Relaxed structures from a DFT study of CH3CNHCH3 adsorbed on Ni/Si-terminated NiSi(111)

They can include metastable forms and reference structures, such as a clean host or a free molecule. Learned potentials proposed many of the starting structures, and made any amorphous part.

A slab (C3H7NNi42Si48), relaxed in rev-vdW-DF2 with the first 51 atoms held:
101
Lattice="12.2077 0 0 -3.6401 9.4845 0 0 0 25" pbc="T T F"
Si 10.925 0.632 6
Si 5.643 3.794 6
Si 0.36 6.955 6
Ni 10.224 2.833 6.214
Ni 4.942 5.995 6.214
Ni -0.341 9.156 6.214
Si 5.426 0.475 6.349
Si 0.144 3.637 6.349
Si 7.069 6.798 6.349
Si 1.746 1.488 6.425
Si 8.671 4.65 6.425
Si 3.389 7.811 6.425
Ni 3.874 2.291 6.56
Ni -1.409 5.453 6.56
Ni 5.516 8.614 6.56
Si 8.455 1.331 6.774
Si 3.172 4.492 6.774
Si -2.11 7.654 6.774
Ni 6.365 2.25 7.511
Ni 1.083 5.412 7.511
Ni 8.008 8.573 7.511
Ni -0.119 1.743 7.78
Ni 6.806 4.905 7.78
Ni 1.523 8.066 7.78
Si 9.998 2.662 8.517
Si 4.716 5.824 8.517
Si -0.567 8.985 8.517
Ni 2.372 1.702 8.731
Ni 9.297 4.863 8.731
Ni 4.015 8.025 8.731
Si 6.102 0.357 8.942
Si 4.499 2.505 8.866
Si 0.82 3.518 8.942
Si -0.783 5.667 8.866
Si 7.745 6.68 8.942
Si 6.142 8.828 8.866
Ni 8.229 1.16 9.077
Ni 2.947 4.321 9.077
Ni -2.336 7.483 9.077
Si 0.603 0.2 9.291
Si 7.528 3.361 9.291
Si 2.246 6.522 9.291
Ni 10.721 1.119 10.028
Ni 5.438 4.28 10.028
Ni 0.156 7.441 10.028
Ni 4.236 0.612 10.296
Ni -1.046 3.773 10.296
Ni 5.879 6.934 10.296
Si 2.147 1.531 11.033
Si 9.072 4.692 11.033
Si 3.789 7.854 11.033
Ni 6.717 0.551 11.217
Ni 8.365 6.864 11.226
Ni 1.447 3.745 11.251
Si 8.842 1.305 11.416
Si 3.587 4.511 11.419
Si -1.71 7.656 11.417
Si 5.18 2.362 11.484
Si -0.113 5.543 11.482
Si 6.805 8.675 11.511
Ni 0.383 0.002 11.592
Ni 7.316 3.163 11.582
Ni 2.018 6.328 11.597
Si -0.259 2.224 11.702
Si 6.581 5.391 11.787
Si 1.337 8.552 11.794
Ni 9.767 3.086 12.472
Ni -0.776 9.438 12.533
Ni 4.467 6.308 12.558
Ni 3.309 2.607 12.85
Ni -2.012 5.743 12.859
Ni 4.939 8.98 12.93
Si 6.558 0.306 13.633
Si 8.16 6.574 13.612
Ni 5.751 2.539 13.711
Si 1.286 3.397 13.668
Ni -0.361 1.744 13.836
Ni 0.399 5.596 13.758
Ni 7.377 8.809 13.755
Si 7.866 3.387 13.949
Si 9.642 1.239 14.039
Si 4.193 4.395 14.049
Ni 6.362 5.071 13.982
Si 2.544 6.324 13.959
Si -1.036 7.515 14.015
Ni 1.153 8.158 13.98
Si -2.67 9.378 13.96
Si -1.147 3.94 14.114
Si 4.223 0.9 14.227
Si 5.803 7.256 14.273
C 8.911 2.531 15.361
N 10.072 3.446 15.766
H 8.903 5.17 16.132
H 7.434 1.256 16.268
H 10.75 2.861 16.283
C 8.19 1.99 16.583
C 9.693 4.598 16.635
H -1.632 5.237 16.77
H 7.66 2.771 17.151
H 8.893 1.473 17.263
H 9.334 4.244 17.61

A slab (C3H7NNi42Si48), relaxed in rev-vdW-DF2 with the first 51 atoms held:
101
Lattice="12.2077 0 0 -3.6401 9.4845 0 0 0 25" pbc="T T F"
Si 10.925 0.632 6
Si 5.643 3.794 6
Si 0.36 6.955 6
Ni 10.224 2.833 6.214
Ni 4.942 5.995 6.214
Ni -0.341 9.156 6.214
Si 5.426 0.475 6.349
Si 0.144 3.637 6.349
Si 7.069 6.798 6.349
Si 1.746 1.488 6.425
Si 8.671 4.65 6.425
Si 3.389 7.811 6.425
Ni 3.874 2.291 6.56
Ni -1.409 5.453 6.56
Ni 5.516 8.614 6.56
Si 8.455 1.331 6.774
Si 3.172 4.492 6.774
Si -2.11 7.654 6.774
Ni 6.365 2.25 7.511
Ni 1.083 5.412 7.511
Ni 8.008 8.573 7.511
Ni -0.119 1.743 7.78
Ni 6.806 4.905 7.78
Ni 1.523 8.066 7.78
Si 9.998 2.662 8.517
Si 4.716 5.824 8.517
Si -0.567 8.985 8.517
Ni 2.372 1.702 8.731
Ni 9.297 4.863 8.731
Ni 4.015 8.025 8.731
Si 6.102 0.357 8.942
Si 4.499 2.505 8.866
Si 0.82 3.518 8.942
Si -0.783 5.667 8.866
Si 7.745 6.68 8.942
Si 6.142 8.828 8.866
Ni 8.229 1.16 9.077
Ni 2.947 4.321 9.077
Ni -2.336 7.483 9.077
Si 0.603 0.2 9.291
Si 7.528 3.361 9.291
Si 2.246 6.522 9.291
Ni 10.721 1.119 10.028
Ni 5.438 4.28 10.028
Ni 0.156 7.441 10.028
Ni 4.236 0.612 10.296
Ni -1.046 3.773 10.296
Ni 5.879 6.934 10.296
Si 2.147 1.531 11.033
Si 9.072 4.692 11.033
Si 3.789 7.854 11.033
Ni 6.717 0.55 11.217
Ni 8.363 6.864 11.235
Ni 1.447 3.746 11.251
Si 8.842 1.3 11.417
Si 3.587 4.513 11.419
Si -1.712 7.655 11.416
Si 5.176 2.362 11.479
Si -0.112 5.544 11.48
Si 6.803 8.676 11.513
Ni 0.382 0.002 11.591
Ni 7.314 3.159 11.576
Ni 2.017 6.328 11.597
Si -0.257 2.223 11.702
Si 6.58 5.39 11.793
Si 1.337 8.552 11.795
Ni 9.767 3.082 12.465
Ni -0.777 9.437 12.531
Ni 4.468 6.311 12.561
Ni 3.307 2.607 12.848
Ni -2.011 5.744 12.853
Ni 4.94 8.986 12.94
Si 6.554 0.304 13.634
Si 8.166 6.566 13.633
Ni 5.741 2.536 13.703
Si 1.286 3.398 13.665
Ni -0.367 1.751 13.839
Ni 0.396 5.595 13.756
Ni 7.381 8.809 13.753
Si 7.852 3.376 13.92
Ni 6.362 5.071 13.993
Si 2.541 6.322 13.959
Si -1.039 7.514 14.016
Ni 1.151 8.156 13.98
Si -2.669 9.386 13.957
Si 9.645 1.244 14.062
Si -1.153 3.939 14.11
Si 4.192 4.394 14.051
Si 4.217 0.897 14.228
Si 5.808 7.259 14.271
C 8.894 2.553 15.355
N 9.993 3.553 15.736
H 9.517 4.44 15.981
H 7.249 1.495 16.242
C 8.117 2.084 16.573
H 11.308 2.182 16.658
C 10.848 3.151 16.891
H -0.569 3.904 17.016
H 8.721 1.441 17.235
H 7.725 2.931 17.163
H 10.251 3.081 17.808
